Relaxed structures: P-3m1 CaCd2As2(0001) on Fd-3m Si(111)

3 cells of CaCd2As2(0001) on 4 of Si(111), with [01-10] along [10-1]; the film is strained by +0.8% and +0.8% in the plane and −0.5% along its normal. The learned potential PET-MAD placed the film on the substrate, for up to three pairs of terminations. DFT then relaxed up to 6 Å on each side of the interface, with the rest of the substrate held and the rest of the film rigid, and the same atoms of each slab alone.

The interface (24 As, 12 Ca, 24 Cd, 4 H and 64 Si atoms), relaxed in r2SCAN+rVV10:
128
Lattice="7.6806 0 0 -3.8403 6.6516 0 0 0 67.2" pbc="T T F"
H 0.012 0.006 7.169
H 3.852 0.006 7.169
H -1.909 3.332 7.169
H 1.932 3.332 7.169
Si 0.009 0.004 8.663
Si 3.849 0.004 8.663
Si -1.912 3.33 8.663
Si 1.929 3.33 8.663
Si 1.928 1.111 9.419
Si 5.768 1.111 9.419
Si 0.008 4.437 9.419
Si 3.848 4.437 9.419
Si 1.929 1.112 11.768
Si 5.77 1.112 11.768
Si 0.009 4.438 11.768
Si 3.85 4.438 11.768
Si 0.01 2.22 12.547
Si 3.85 2.22 12.547
Si -1.911 5.546 12.547
Si 1.93 5.546 12.547
Si 0 2.217 14.894
Si 3.84 2.217 14.894
Si -1.92 5.543 14.894
Si 1.92 5.543 14.894
Si 0 0 15.678
Si 3.84 0 15.678
Si -1.92 3.326 15.678
Si 1.92 3.326 15.678
Si 0 0 18.03
Si 3.84 0 18.03
Si -1.92 3.326 18.03
Si 1.92 3.326 18.03
Si 1.92 1.109 18.814
Si 5.76 1.109 18.814
Si 0 4.434 18.814
Si 3.84 4.434 18.814
Si 1.92 1.109 21.165
Si 5.76 1.109 21.165
Si 0 4.434 21.165
Si 3.84 4.434 21.165
Si 0 2.217 21.949
Si 3.84 2.217 21.949
Si -1.92 5.543 21.949
Si 1.92 5.543 21.949
Si 0 2.217 24.301
Si 3.84 2.217 24.301
Si -1.92 5.543 24.301
Si 1.92 5.543 24.301
Si 0 0 25.085
Si 3.84 0 25.085
Si -1.92 3.326 25.085
Si 1.92 3.326 25.085
Si 0.022 0.004 27.437
Si 1.902 3.343 27.437
Si 5.75 3.301 27.437
Si -0.003 6.65 27.465
Si 1.924 1.139 28.234
Si 5.782 1.085 28.234
Si -0.033 4.423 28.235
Si 3.838 4.433 28.189
Si 3.835 4.433 30.548
Si 5.786 1.066 30.605
Si 1.933 1.154 30.605
Si -0.055 4.424 30.606
Si 3.891 2.232 31.303
Si 1.9 5.483 31.305
Si -1.967 5.582 31.303
Si -0.007 2.214 31.477
Cd 4.854 2.25 33.731
Cd 1.436 4.632 33.731
Cd -2.475 6.402 33.731
As -0.008 2.212 33.914
As -0.009 6.645 34.758
As 3.832 4.428 34.886
Ca 6.384 0.011 36.285
Ca 2.538 2.194 36.284
Ca -1.268 4.423 36.283
As 5.12 2.21 37.973
As 1.267 4.419 37.972
As -2.574 6.651 37.973
Cd -0.009 2.21 38.889
Cd 3.831 4.427 38.889
Cd -0.009 6.644 38.889
Cd 5.113 2.209 40.793
Cd 1.272 4.426 40.793
Cd -2.568 6.644 40.793
As -0.008 2.209 41.721
As 3.832 4.427 41.721
As -0.008 6.644 41.721
Ca 2.552 2.209 43.401
Ca -1.288 4.426 43.401
Ca 2.552 6.644 43.401
As 5.113 2.21 45.08
As 1.273 4.427 45.08
As -2.568 6.644 45.08
Cd -0.009 2.21 46.008
Cd 3.831 4.427 46.008
Cd -0.009 6.644 46.008
Cd 5.113 2.209 47.912
Cd 1.272 4.426 47.912
Cd -2.568 6.644 47.912
As -0.008 2.209 48.84
As 3.832 4.427 48.84
As -0.008 6.644 48.84
Ca 2.552 2.209 50.519
Ca -1.288 4.426 50.519
Ca 2.552 6.644 50.519
As 5.113 2.21 52.199
As 1.273 4.427 52.199
As -2.568 6.644 52.199
Cd -0.009 2.21 53.127
Cd 3.831 4.427 53.127
Cd -0.009 6.644 53.127
Cd 5.113 2.209 55.03
Cd 1.272 4.426 55.03
Cd -2.568 6.644 55.03
As -0.009 2.21 55.931
As 3.831 4.427 55.931
As -0.009 6.644 55.931
Ca 2.554 2.214 57.603
Ca -1.287 4.431 57.603
Ca 2.554 6.648 57.603
As 5.106 2.208 59.399
As 1.266 4.425 59.399
As -2.574 6.642 59.399
Cd -0.013 2.208 59.951
Cd 3.827 4.426 59.951
Cd -0.013 6.643 59.951

The strained slab of P-3m1 CaCd2As2(0001) alone (24 As, 12 Ca and 24 Cd atoms), relaxed in r2SCAN+rVV10:
60
Lattice="7.6806 0 0 -3.8403 6.6516 0 0 0 40.32" pbc="T T F"
Cd 5.107 2.208 7.169
Cd 1.267 4.425 7.168
Cd -2.574 6.642 7.169
As -0.014 2.208 7.719
As 3.826 4.426 7.718
As -0.014 6.642 7.718
Ca 2.547 2.206 9.514
Ca -1.294 4.424 9.514
Ca 2.545 6.639 9.514
As 5.108 2.207 11.187
As 1.268 4.424 11.188
As -2.572 6.641 11.187
Cd -0.011 2.207 12.09
Cd 3.829 4.424 12.09
Cd -0.011 6.641 12.09
Cd 5.11 2.206 13.994
Cd 1.27 4.423 13.994
Cd -2.57 6.64 13.994
As -0.01 2.206 14.922
As 3.83 4.423 14.922
As -0.01 6.641 14.922
Ca 2.55 2.206 16.602
Ca -1.291 4.423 16.602
Ca 2.55 6.64 16.602
As 5.111 2.206 18.281
As 1.27 4.424 18.281
As -2.57 6.641 18.281
Cd -0.011 2.207 19.209
Cd 3.829 4.424 19.209
Cd -0.011 6.641 19.209
Cd 5.11 2.206 21.112
Cd 1.27 4.423 21.112
Cd -2.57 6.64 21.112
As -0.01 2.206 22.041
As 3.83 4.423 22.041
As -0.01 6.641 22.041
Ca 2.55 2.206 23.72
Ca -1.291 4.423 23.72
Ca 2.55 6.64 23.72
As 5.111 2.206 25.399
As 1.27 4.424 25.399
As -2.57 6.641 25.399
Cd -0.011 2.207 26.327
Cd 3.829 4.424 26.327
Cd -0.011 6.641 26.327
Cd 5.11 2.206 28.231
Cd 1.27 4.423 28.231
Cd -2.57 6.64 28.231
As -0.011 2.207 29.132
As 3.829 4.424 29.132
As -0.012 6.641 29.132
Ca 2.551 2.211 30.804
Ca -1.289 4.428 30.804
Ca 2.551 6.645 30.804
As 5.104 2.205 32.6
As 1.264 4.422 32.6
As -2.577 6.639 32.6
Cd -0.016 2.205 33.152
Cd 3.824 4.422 33.152
Cd -0.016 6.64 33.152
